Relaxed structures: amorphous SiO2/HfO2 with an oxide layer of 75% Mo and 25% Y

Each slab has the added oxide between SiO2 below and HfO2 above. Learned potentials melted, quenched and relaxed it. DFT then relaxed only its middle, for up to 12 steps.

A slab (Hf24Mo6O117Si24Y2), relaxed in r2SCAN:
173
Lattice="10.5 0 0 0 10.5 0 0 0 30" pbc="T T F"
O 6.755 5.609 5.164
O 3.919 6.022 5.155
O 9.316 6.219 5.172
O 10.026 8.776 5.171
O 8.464 3.611 5.339
O 1.366 6.71 5.337
O 8.96 0.891 5.553
Si 8.218 5.173 5.738
Si 10.4 7.28 5.739
Si 5.292 5.45 5.838
O 2.693 2.35 5.851
O 5.055 3.831 5.905
O 0.951 0.298 6.019
Si 9.948 10.167 6.021
Si 2.692 6.386 6.189
Si 8.991 2.382 6.258
O 4.995 1.237 6.546
Si 4.161 2.634 6.523
O 0.071 2.704 6.53
Si 1.38 1.749 6.617
O 3.12 7.67 7.083
O 5.401 6.365 7.205
O 5.299 9.043 7.157
O 2.547 5.173 7.282
O 8.339 5.241 7.357
O 10.437 7.407 7.37
O 9.418 9.768 7.519
O 8.08 2.36 7.612
Si 5.199 0.071 7.672
Si 4.609 7.704 7.74
O 3.86 3.095 8.045
O 1.715 1.569 8.18
O 6.625 0.3 8.38
Si 9.597 8.398 8.369
Si 3.162 4.442 8.61
O 8.208 7.57 8.639
O 3.906 0.121 8.65
Si 8.342 5.941 8.798
Si 7.513 1.55 8.902
Si 2.536 0.692 9.269
O 4.911 7.605 9.335
O 4.33 5.147 9.5
O 6.899 5.585 9.454
O 9.531 5.287 9.642
O 1.958 4.423 9.7
O 1.885 9.786 9.734
O 6.511 2.462 9.83
O 10.201 8.552 9.847
O 8.739 1.071 9.862
Si 5.483 6.193 9.954
O 1.818 7.047 10.122
Si 1.202 8.515 10.42
O 2.643 1.677 10.535
Si 1.823 5.577 10.849
Si 9.555 4.724 11.173
O 9.495 3.127 11.278
Si 8.963 1.587 11.408
Si 6.233 2.419 11.446
O 5.785 6.387 11.551
O 0.476 5.27 11.727
O 4.836 1.738 11.874
O 8.342 5.46 11.932
Si 3.233 1.889 12.024
O 6.187 3.906 12.041
O 2.948 5.559 11.997
O 1.26 8.707 12.05
O 7.471 1.597 12.078
O 9.906 0.643 12.288
Si 6.774 5.368 12.343
O 4.105 8.693 12.326
O 2.725 0.524 12.842
O 2.693 3.143 12.827
Mo 2.733 9.235 13.095
Mo 2.547 4.912 13.78
O 6.841 5.633 13.951
Hf 9.727 10.221 14.078
O 8.433 3.384 14.185
O 2.172 6.671 14.186
O 7.83 10.021 14.483
O 4.051 4.81 14.609
O 0.312 8.695 14.673
O 3.016 9.181 14.846
O 1.27 4.301 14.902
Mo 7.877 4.621 15.172
O 10.146 0.884 15.504
O 9.315 5.624 15.631
Hf 1.609 7.787 15.898
Si 7.186 10.378 15.919
O 5.674 9.877 16.066
O 6.453 4.058 16.164
O 3.19 1.02 16.475
O 7.511 1.325 16.513
O 6.737 6.745 16.454
O 3.678 7.462 16.573
Hf 0.205 4.485 16.75
Y 4.735 5.528 16.695
O 8.937 3.503 16.908
Hf 3.933 9.444 16.916
O 8.033 9.365 16.988
O 3.233 3.865 17.08
O 1.217 6.225 17.142
O 1.862 9.272 17.238
Hf 9.599 1.54 17.286
O 0.922 2.665 17.343
Mo 2.931 2.238 17.704
Mo 7.192 7.89 17.696
Y 6.75 2.946 18.116
O 4.656 2.062 18.478
O 5.491 4.799 18.591
O 5.718 8.155 18.636
O 0.025 0.456 18.738
O 8.413 7.187 18.668
O 3.982 9.982 18.794
O 10.288 4.941 18.873
O 8.318 1.676 18.963
O 0.304 8.108 19.101
O 2.372 1.522 19.342
Hf 1.444 6.318 19.273
Hf 1.642 9.695 19.337
O 2.793 7.763 19.529
O 2.796 4.917 19.73
O 7.894 4.007 19.846
O 8.267 9.671 20.32
Hf 9.36 0.816 20.41
Hf 4.206 1.007 20.41
Hf 4.611 4.739 20.369
Mo 9.326 4.691 20.497
Hf 9.371 8.065 20.506
Hf 4.427 8.428 20.457
O 5.227 2.852 20.904
O 10.195 3.034 20.925
O 5.252 6.554 20.933
O 5.541 10.07 20.929
O 8.439 6.237 20.958
O 0.403 6.306 20.979
O 0.264 9.839 20.979
O 2.93 9.95 20.952
O 4.273 1.177 22.59
O 9.523 1.182 22.588
O 4.277 4.678 22.591
O 9.526 4.683 22.59
O 4.279 8.183 22.593
O 9.53 8.175 22.591
O 1.548 1.177 22.784
O 6.797 1.178 22.787
O 1.551 4.678 22.786
O 6.801 4.679 22.785
O 1.556 8.177 22.785
O 6.804 8.176 22.786
Hf 0.434 2.928 23.071
Hf 5.683 2.928 23.074
Hf 0.436 6.428 23.075
Hf 5.687 6.427 23.075
Hf 0.436 9.926 23.071
Hf 5.684 9.926 23.075
Hf 3.019 1.176 24.173
Hf 8.268 1.178 24.172
Hf 3.019 4.675 24.174
Hf 8.271 4.678 24.174
Hf 3.022 8.176 24.176
Hf 8.273 8.176 24.175
O 4.31 2.927 24.543
O 9.561 2.93 24.54
O 4.314 6.425 24.544
O 9.564 6.427 24.546
O 4.314 9.928 24.548
O 9.563 9.93 24.539
O 1.87 2.925 24.6
O 7.12 2.929 24.602
O 1.872 6.428 24.604
O 7.124 6.427 24.604
O 1.871 9.925 24.6
O 7.122 9.926 24.601

A slab (Hf24Mo6O117Si24Y2), relaxed in r2SCAN:
173
Lattice="10.5 0 0 0 10.5 0 0 0 31" pbc="T T F"
O 10.09 9.16 5.492
O 9.346 1.275 5.576
O 10.116 6.56 5.561
O 9.196 4.045 5.708
O 2.081 8.043 5.801
Si 0.441 7.893 6.073
O 7.469 5.895 6.242
Si 9.2 10.285 6.268
Si 9.087 5.543 6.353
O 4.703 9.292 6.392
O 7.614 9.796 6.364
Si 9.341 2.633 6.497
O 4.55 5.86 6.548
O 5.853 1.203 6.558
Si 3.198 8.731 6.873
Si 6.062 10.117 6.903
O 5.995 3.833 7.019
Si 6.083 5.442 7.015
O 0.166 2.857 7.399
Si 6.465 2.39 7.501
O 8.076 2.392 7.476
O 2.293 9.936 7.468
Si 3.392 6.002 7.75
O 0.282 7.858 7.715
O 10.027 10.475 7.673
O 1.754 5.787 7.816
O 9.614 5.577 7.929
O 3.493 7.612 8.026
Si 1.002 10.329 8.367
O 6.267 6.156 8.458
Si 0.398 6.431 8.525
O 6.15 9.936 8.52
O 3.85 4.76 8.719
O 1.461 1.271 8.949
Si 0.568 2.601 8.941
O 6.029 2.026 9.019
Si 5.191 5.477 9.588
Si 6.319 0.577 9.671
O 0.895 9.398 9.704
O 9.73 2.328 9.834
O 1.48 3.625 9.785
O 0.353 6.539 10.115
O 7.802 0.591 10.3
O 4.608 6.709 10.482
O 5.918 4.458 10.551
O 5.196 0.418 10.769
Si 8.671 1.81 10.932
Si 1.514 9.32 11.167
O 2.312 7.768 11.296
Si 1.872 3.622 11.371
O 2.682 10.375 11.368
O 7.756 3.003 11.458
Si 1.182 6.462 11.494
O 2.129 5.207 11.58
Si 7.095 4.45 11.703
O 8.09 5.715 11.683
Si 3.989 7.402 11.777
O 3.168 2.842 11.942
Si 4.23 10.377 11.891
O 4.606 8.828 12.096
O 9.356 1.182 12.283
O 0.633 3.138 12.266
O 0.383 9.268 12.287
O 0.408 6.779 12.832
O 8.582 7.909 12.942
O 3.819 6.481 13.05
O 4.312 0.832 13.175
O 6.523 4.72 13.201
Si 10.111 8.162 13.282
Si 3.279 2.08 13.403
Mo 10.408 1.945 13.613
Mo 7.508 6.389 13.565
O 1.832 1.33 13.705
O 6.178 7.393 13.807
O 2.664 8.529 14.393
O 9.694 3.193 14.45
O 3.624 3.012 14.642
Mo 3.231 6.8 14.838
O 10.322 8.648 14.775
O 10.375 0.652 14.9
O 2.065 5.601 14.94
O 8.263 6.049 15.097
Hf 1.728 10.082 15.244
O 7.221 2.549 15.517
O 4.676 6.381 15.755
O 3.166 0.585 16.002
Y 9.145 9.684 16.493
Hf 3.422 2.483 16.566
O 0.134 6.317 16.833
O 2.613 7.373 16.802
O 0.996 9.369 16.949
O 6.926 0.052 16.979
O 7.616 8.147 17.032
Mo 7.045 1.919 17.064
O 9.108 1.389 17.205
O 6.5 5.172 17.233
O 3.646 4.526 17.261
O 5.229 2.114 17.366
O 1.621 2.398 17.384
Y 8.481 6.3 17.63
Mo 4.931 5.713 17.692
Mo 1.069 7.502 17.684
O 5.088 7.433 18.16
O 9.833 8.275 18.309
Hf 0.003 2.165 18.39
O 7.474 3.118 18.367
Hf 6.466 9.162 18.462
O 10.038 4.045 19.034
O 1.339 6.757 19.299
O 0.173 0.418 19.374
O 4.836 9.809 19.394
O 4.934 5.103 19.54
O 7.847 0.095 19.574
O 7.863 5.603 19.733
O 7.63 8.167 19.763
Hf 6.686 3.925 20.078
Hf 9.444 9.218 20.086
O 0.563 2.558 20.74
Si 9.949 3.786 20.653
O 6.025 2.27 20.814
O 0.885 9.012 20.806
O 8.489 3.034 20.931
O 3.123 7.749 21.214
Hf 4.441 9.38 21.219
Hf 0.962 0.595 21.274
Hf 7.534 1.123 21.292
Hf 4.32 6.109 21.339
Hf 7.603 6.814 21.289
Hf 1.092 7.026 21.379
O 5.69 7.65 21.352
O 9.506 7.582 21.384
O 10.048 5.053 21.649
O 2.806 0.006 21.796
O 9.507 0.081 21.783
O 6.233 5.135 21.794
O 2.536 5.357 21.797
O 6.187 10.249 21.885
O 0.899 1.17 23.459
O 4.411 1.165 23.463
O 7.911 1.169 23.461
O 0.894 6.418 23.456
O 4.41 6.415 23.458
O 7.899 6.42 23.459
O 0.9 3.894 23.65
O 4.403 3.889 23.647
O 0.905 9.144 23.645
O 7.9 3.893 23.652
O 4.408 9.142 23.651
O 7.906 9.143 23.656
Hf 2.651 5.008 23.937
Hf 6.152 5.012 23.942
Hf 9.649 5.012 23.94
Hf 2.656 10.26 23.942
Hf 6.159 10.26 23.945
Hf 9.656 10.264 23.943
Hf 0.9 2.427 25.041
Hf 4.404 2.427 25.042
Hf 7.903 2.427 25.042
Hf 0.902 7.678 25.036
Hf 4.405 7.674 25.039
Hf 7.905 7.675 25.043
O 2.653 1.135 25.41
O 6.159 1.137 25.414
O 9.656 1.136 25.416
O 2.652 6.385 25.401
O 6.154 6.385 25.415
O 9.649 6.386 25.412
O 2.652 3.576 25.467
O 6.149 3.578 25.471
O 9.651 3.579 25.469
O 2.653 8.825 25.468
O 6.153 8.826 25.473
O 9.659 8.828 25.469

A slab (Hf24Mo6O117Si24Y2), relaxed in r2SCAN:
173
Lattice="10.5 0 0 0 10.5 0 0 0 30" pbc="T T F"
O 8.869 8.301 5.084
O 10.175 5.834 5.205
O 0.759 0.532 5.341
O 6.502 7.397 5.331
O 6.655 10.052 5.334
O 0.396 3.266 5.387
O 6.299 2.237 5.47
O 8.28 4 5.485
O 0.887 8.255 5.646
Si 7.415 8.677 5.728
Si 10.03 7.358 5.771
Si 9.808 4.388 5.879
O 5.803 4.938 5.883
Si 6.811 3.659 6.077
Si 0.844 1.93 6.192
Si 6.358 0.833 6.315
Si 0.954 9.727 6.327
Si 6.037 6.415 6.526
O 2.39 1.992 6.755
O 4.859 0.7 7.031
O 2.43 9.941 6.995
O 7.738 0.859 7.213
O 4.779 7.23 7.168
O 9.678 7.114 7.335
O 10.159 9.803 7.349
O 10.222 1.77 7.391
O 7.6 8.695 7.37
Si 3.263 0.778 7.465
O 9.866 4.404 7.494
O 6.827 3.411 7.673
O 7.197 6.24 7.685
Si 9.21 0.554 7.861
Si 8.287 7.394 8.103
O 2.878 5.903 8.235
O 4.265 3.652 8.492
Si 3.914 7.117 8.511
Si 5.817 3.362 8.927
O 1.516 3.828 8.905
Si 10.416 4.109 8.975
Si 2.975 4.492 9.03
O 2.897 8.285 9.039
O 3.176 0.902 9.06
O 9.352 0.446 9.47
O 8.563 7.756 9.644
O 5.947 1.954 9.728
O 9.764 2.908 9.822
O 4.83 6.801 9.804
O 6.279 4.528 9.934
O 9.94 5.347 9.938
O 0.567 8.434 10.449
Si 10.107 1.488 10.5
Si 2.198 8.383 10.525
Si 2.769 0.786 10.619
O 3.291 4.778 10.604
O 1.227 1.361 10.745
Si 9.51 8.211 10.911
Si 4.046 6.146 11.09
O 2.7 9.772 11.153
Si 5.656 1.699 11.324
O 4.034 1.431 11.449
O 2.82 7.168 11.447
Si 6.339 4.578 11.546
Si 9.368 5.42 11.454
O 8.75 9.372 11.714
O 6.691 0.585 11.897
O 9.284 1.384 11.88
O 7.87 4.981 11.867
O 9.562 6.939 11.93
O 5.997 3.097 12.1
O 5.248 5.68 12.083
Si 8.228 0.246 12.434
O 10.318 4.453 12.406
O 4.429 8.06 13.521
O 0.577 9.166 13.737
O 8.315 0.208 14.033
Mo 10.17 4.202 14.217
O 5.126 4.069 14.476
O 9.583 2.626 14.559
O 5.126 10.189 14.796
O 1.296 4.494 14.897
O 8.993 5.297 14.866
O 8.679 8.06 14.904
Mo 4.54 8.261 15.181
Mo 10.304 8.663 15.159
O 3.253 7.111 15.747
O 6.021 7.498 15.736
O 0.598 7.216 15.88
Y 8.543 1.013 15.991
O 4.094 1.95 16.135
O 6.469 2.057 16.089
Mo 5.199 3.623 16.076
Mo 5.191 0.513 16.382
Hf 1.952 5.784 16.419
Y 7.918 6.59 16.424
O 10.224 9.932 16.477
O 3.638 4.487 16.724
O 6.579 4.657 16.705
O 3.841 9.564 16.672
O 6.842 10.172 16.789
O 10.411 2.144 16.934
O 0.038 4.919 17.201
Mo 10.425 3.406 18.097
O 8.646 8.361 18.281
O 5.003 0.514 18.374
O 8.222 5.833 18.411
O 2.163 5.873 18.379
O 1.611 8.407 18.447
O 8.684 0.461 18.531
O 1.751 3.235 18.548
O 5.185 3.162 18.473
O 8.572 3.198 18.47
O 1.684 0.401 18.596
O 5.232 8.51 18.655
O 5.176 5.681 18.755
Hf 3.333 9.5 18.792
Hf 7.01 9.518 18.833
Hf 10.447 9.63 18.753
Hf 6.85 4.404 18.937
Hf 3.532 4.391 18.959
O 10.406 2.763 20
Hf 8.742 6.918 20.046
Hf 1.728 1.697 20.096
Hf 5.153 1.728 20.057
Hf 8.617 1.719 20.103
Hf 1.588 6.96 20.054
Hf 5.194 7.097 20.146
O 10.368 8.189 20.198
O 3.459 2.842 20.336
O 6.894 2.841 20.323
O 3.36 8.09 20.278
O 7.042 8.097 20.324
O 6.867 0.313 20.448
O 3.47 0.303 20.487
O 10.403 0.323 20.511
O 10.439 5.673 20.477
O 3.353 5.57 20.596
O 6.964 5.562 20.6
O 1.663 1.476 22.192
O 5.166 1.471 22.191
O 8.671 1.474 22.195
O 1.667 6.726 22.204
O 5.168 6.721 22.2
O 8.674 6.723 22.199
O 1.67 4.199 22.399
O 5.166 4.195 22.389
O 8.671 4.197 22.394
O 1.67 9.446 22.391
O 5.171 9.444 22.386
O 8.675 9.446 22.389
Hf 3.421 0.061 22.671
Hf 6.922 0.062 22.674
Hf 10.422 0.065 22.677
Hf 3.419 5.313 22.687
Hf 6.919 5.312 22.68
Hf 10.421 5.315 22.688
Hf 1.668 2.723 23.782
Hf 5.167 2.723 23.777
Hf 8.669 2.726 23.781
Hf 1.671 7.979 23.786
Hf 5.172 7.977 23.781
Hf 8.673 7.978 23.782
O 3.416 1.43 24.142
O 6.918 1.431 24.147
O 10.418 1.433 24.152
O 3.42 3.872 24.214
O 6.915 3.872 24.204
O 10.418 3.874 24.214
O 3.421 6.684 24.158
O 6.924 6.682 24.152
O 10.42 6.685 24.162
O 3.424 9.127 24.205
O 6.922 9.124 24.203
O 10.422 9.129 24.209

A slab (Hf24Mo6O117Si24Y2), relaxed in r2SCAN:
173
Lattice="10.5 0 0 0 10.5 0 0 0 30" pbc="T T F"
O 4.819 0.511 5.137
O 2.461 5.691 5.301
O 5.513 8.206 5.289
O 7.657 6.452 5.442
O 1.726 8.403 5.404
O 7.354 10.024 5.405
O 10.147 10.12 5.377
O 2.208 0.648 5.465
O 3.628 3.132 5.491
O 5.112 5.533 5.478
O 10.402 6.494 5.671
Si 5.764 9.775 5.732
Si 3.611 1.467 5.814
Si 3.704 4.766 5.904
Si 6.106 6.777 5.881
Si 1.471 6.856 5.939
Si 1.202 9.896 5.884
Si 8.765 9.824 6.222
Si 8.962 6.721 6.413
O 8.879 8.307 6.818
O 1.41 2.822 6.862
O 5.441 9.821 7.339
O 8.666 0.412 7.411
O 3.866 1.414 7.414
O 3.632 4.993 7.524
O 1.766 6.825 7.547
O 6.324 6.992 7.486
O 1.096 9.805 7.488
O 8.414 3.063 7.559
O 8.94 5.704 7.693
Si 5.03 0.634 8.231
Si 7.987 1.631 8.208
O 6.371 1.542 8.281
Si 1.136 2.791 8.371
Si 3.048 6.274 8.369
Si 8.961 4.293 8.489
O 4.09 7.516 8.567
O 0.04 3.918 8.85
Si 5.583 6.979 8.915
Si 0.908 10.27 9.049
O 0.713 1.35 9.081
O 2.486 3.053 9.377
O 4.65 0.207 9.692
O 7.934 4.397 9.712
O 10.085 9.615 9.746
O 8.384 1.558 9.769
O 5.189 5.587 9.762
O 2.678 5.968 9.942
O 6.441 7.723 10.063
O 2.066 9.881 10.27
Si 3.962 5.55 10.847
Si 2.727 2.861 10.902
Si 4.914 0.594 11.208
Si 7.453 4.32 11.237
Si 7.975 1.544 11.314
Si 9.528 9.555 11.257
Si 7.248 7.383 11.442
O 8.466 8.387 11.356
O 3.868 1.841 11.524
O 6.424 1.004 11.572
O 5.948 3.909 11.571
O 3.317 4.212 11.582
O 7.705 5.852 11.73
Si 2.65 9.527 11.748
O 1.323 2.487 11.755
O 8.977 0.431 11.93
O 8.257 3.031 11.926
O 4.253 9.804 11.936
O 10.382 6.45 12.057
O 4.365 6.286 12.239
O 2.399 8.018 12.324
O 0.201 9.122 12.279
O 6.415 7.772 12.781
O 2.131 0.081 12.992
Mo 0.735 7.475 13.052
Y 4.84 3.685 13.308
Mo 1.572 1.747 13.408
Si 5.292 6.852 13.475
O 2.77 2.795 14.043
O 5.803 5.479 14.219
O 1.35 5.888 14.184
O 0.182 1.738 14.462
O 4.508 7.772 14.543
O 5.566 2.117 14.596
O 10.365 7.997 14.591
O 9.083 5.415 15.237
Mo 0.294 5.483 15.625
O 8.555 2.564 15.909
O 9.05 10.266 15.902
O 2.372 8.478 16.073
O 3.44 1.494 16.155
O 0.673 3.941 16.209
Y 6.998 5.199 16.16
Mo 9.7 1.353 16.318
Mo 5.092 1.771 16.313
Mo 3.93 7.586 16.349
O 3.327 6.022 16.423
Hf 0.262 8.908 16.4
O 0.916 0.239 16.681
O 5.901 6.93 16.74
O 5.896 0.238 16.795
O 5.79 3.514 16.824
O 0.379 6.769 16.942
O 9.715 1.483 18.107
O 4.313 8.281 18.083
O 9.916 8.867 18.256
O 4.762 1.883 18.474
O 7.413 5.287 18.472
O 1.952 1.734 18.697
O 1.947 5.514 18.75
O 1.87 8.864 18.713
O 7.054 8.866 18.721
O 7.262 1.883 18.798
O 4.824 5.293 18.765
Hf 0.842 0.18 18.923
Hf 6.096 0.205 18.908
Hf 5.92 7.02 18.88
Hf 5.907 3.572 18.991
Hf 0.88 7.091 19.012
O 9.672 3.634 19.99
Hf 3.233 1.899 20.142
O 9.704 6.934 20.054
Hf 8.547 8.842 20.085
O 4.527 10.438 20.094
Hf 8.708 1.916 20.19
Hf 3.286 5.22 20.178
Hf 8.555 5.226 20.22
Hf 3.351 8.8 20.18
O 9.775 0.116 20.26
O 4.535 3.487 20.42
O 4.534 7.191 20.377
O 7.286 0.053 20.625
O 7.251 7.066 20.577
O 2.016 0.062 20.659
O 2.096 3.57 20.712
O 7.202 3.645 20.662
O 1.988 7.157 20.698
O 3.165 1.83 22.288
O 8.418 1.831 22.306
O 3.161 5.329 22.287
O 8.413 5.334 22.305
O 3.166 8.844 22.289
O 8.422 8.84 22.306
O 0.635 1.831 22.492
O 5.892 1.833 22.498
O 0.633 5.33 22.488
O 5.887 5.335 22.492
O 0.638 8.832 22.494
O 5.893 8.836 22.497
Hf 1.753 0.083 22.774
Hf 7.007 0.084 22.791
Hf 1.749 3.581 22.771
Hf 7.003 3.583 22.788
Hf 1.748 7.081 22.77
Hf 7.002 7.084 22.789
Hf 4.412 1.832 23.879
Hf 9.67 1.828 23.889
Hf 4.411 5.332 23.876
Hf 9.667 5.329 23.888
Hf 4.415 8.836 23.877
Hf 9.672 8.831 23.889
O 3.122 0.087 24.249
O 3.118 3.584 24.245
O 3.119 7.085 24.239
O 0.319 0.08 24.309
O 5.562 0.083 24.311
O 8.376 0.083 24.267
O 0.315 3.58 24.306
O 5.558 3.586 24.306
O 8.372 3.582 24.262
O 0.315 7.077 24.304
O 5.557 7.083 24.307
O 8.372 7.083 24.262

A slab (Hf24Mo6O117Si24Y2), relaxed in r2SCAN:
173
Lattice="10.5 0 0 0 10.5 0 0 0 30" pbc="T T F"
O 3.032 5.545 5.049
O 3.666 2.724 5.126
O 1.016 7.548 5.084
O 10.329 9.98 5.274
O 8.821 7.913 5.35
O 4.324 0.111 5.511
O 6.169 8.656 5.474
O 1.853 0.997 5.657
O 6.963 6.157 5.714
Si 2.386 6.914 5.731
O 3.54 8.05 5.712
O 9.912 2.078 5.77
Si 3.625 4.202 5.815
Si 10.304 8.427 5.752
Si 3.38 1.358 5.978
Si 7.364 7.682 6.018
Si 0.332 0.782 6.093
Si 4.714 9.126 6.055
O 7.902 3.769 6.202
O 5.187 4.408 6.183
O 10.488 4.592 6.494
Si 9.413 3.357 6.638
Si 6.7 4.818 6.56
O 2.556 3.998 7.039
O 1.871 6.428 7.215
O 10.494 8.426 7.383
Si 1.29 4.928 7.451
O 3.558 1.579 7.584
O 7.48 7.823 7.617
O 0.295 0.471 7.696
O 4.841 9.188 7.657
O 9.469 2.91 8.198
O 6.757 5.049 8.171
Si 10.331 9.633 8.472
O 4.723 3.605 8.799
O 0.688 4.819 8.92
Si 4.176 2.092 8.963
Si 7.672 8.385 9.118
O 8.842 9.529 9.1
Si 5.537 4.887 9.197
Si 5 9.806 9.154
O 5.266 0.917 9.273
O 4.492 6.132 9.311
Si 10.126 3.753 9.541
O 0.951 9.354 9.623
O 6.322 9.043 9.725
O 2.982 2.168 10.037
O 8.069 7.113 10.048
O 3.639 9.525 9.976
O 8.949 4.581 10.325
Si 2.223 8.966 10.542
O 6.128 4.517 10.634
Si 3.511 6.162 10.643
O 2.439 7.348 10.614
O 0.623 3.057 10.678
O 2.715 4.76 10.716
Si 2.252 3.228 11.015
Si 8.438 5.939 11.077
O 4.594 6.273 11.88
O 9.74 6.464 11.964
O 1.913 9.523 12.024
Si 5.81 5.192 12.069
O 7.308 5.829 12.287
O 2.859 2.939 12.501
O 5.101 1.394 12.646
O 5.29 4.073 13.089
Si 4.349 2.696 13.181
O 9.393 4.195 13.63
Mo 10.153 5.676 13.573
Si 2.051 9.31 13.632
O 1.479 5.469 13.662
O 2.568 7.775 13.832
O 9.804 1.261 13.915
O 0.566 9.305 14.344
O 3.093 10.284 14.303
Y 5.129 0.194 14.404
O 8.211 9.688 14.409
Si 2.431 6.417 14.634
O 4.284 2.464 14.803
O 5.217 8.337 14.872
Mo 9.663 10.438 14.928
O 9.692 6.657 14.959
O 7.536 2.474 15.136
O 1.128 3.265 15.085
O 3.798 5.831 15.177
O 1.542 6.553 16.012
O 0.973 0.798 16.219
Y 4.546 4.021 16.267
O 6.127 0.592 16.437
Mo 5.084 7.445 16.367
O 5.892 5.894 16.515
O 8.904 0.634 16.59
Mo 1.074 2.495 16.58
Mo 7.423 1.753 16.653
Mo 10.499 6.913 16.94
O 9.687 8.478 17.119
O 9.956 3.037 17.243
O 2.72 3.183 17.298
O 6.304 3.19 17.347
O 9.525 5.628 17.4
O 6.192 8.436 17.351
O 3.595 7.742 17.451
O 0.874 7.199 18.646
O 7.957 1.999 18.858
O 1.103 1.984 19.005
O 4.5 4.582 19.028
O 4.515 2.025 19.15
O 1.054 9.719 19.101
O 8.103 9.883 19.135
O 1.026 4.5 19.172
O 8.09 7.379 19.192
Hf 2.754 8.611 19.155
O 4.537 9.598 19.201
Hf 9.764 3.293 19.281
O 8.014 4.484 19.268
Hf 6.476 8.673 19.324
Hf 2.779 3.182 19.408
Hf 6.262 3.253 19.39
Hf 9.743 8.616 19.384
O 2.866 7.024 20.354
O 5.992 7.067 20.444
Hf 4.527 0.63 20.62
Hf 1.049 0.666 20.591
Hf 8.049 0.755 20.616
Hf 4.506 5.765 20.648
Hf 1.023 5.882 20.573
Hf 8.058 5.93 20.598
O 9.77 1.87 20.753
O 9.92 7.12 20.793
O 2.765 1.784 20.92
O 6.321 1.828 20.869
O 2.759 9.764 21.024
O 2.776 4.542 21.086
O 6.235 4.582 21.087
O 9.795 4.613 21.056
O 6.335 9.823 21.069
O 9.8 9.836 21.064
O 1.03 0.465 22.737
O 4.537 0.467 22.732
O 8.04 0.461 22.741
O 1.026 5.713 22.737
O 4.536 5.712 22.733
O 8.032 5.712 22.737
O 1.03 3.188 22.925
O 4.533 3.191 22.926
O 8.031 3.184 22.926
O 1.035 8.44 22.928
O 4.539 8.442 22.917
O 8.041 8.437 22.928
Hf 2.781 4.308 23.219
Hf 6.285 4.309 23.22
Hf 9.78 4.307 23.219
Hf 2.788 9.56 23.215
Hf 6.291 9.56 23.215
Hf 9.787 9.56 23.226
Hf 1.033 1.724 24.318
Hf 4.535 1.725 24.315
Hf 8.033 1.723 24.321
Hf 1.031 6.974 24.317
Hf 4.534 6.977 24.31
Hf 8.034 6.972 24.319
O 2.789 0.436 24.682
O 6.285 0.436 24.684
O 9.788 0.435 24.698
O 2.782 2.877 24.746
O 6.282 2.877 24.75
O 9.781 2.875 24.746
O 2.782 5.688 24.683
O 6.285 5.686 24.689
O 9.782 5.683 24.689
O 2.788 8.127 24.74
O 6.282 8.128 24.74
O 9.784 8.125 24.753
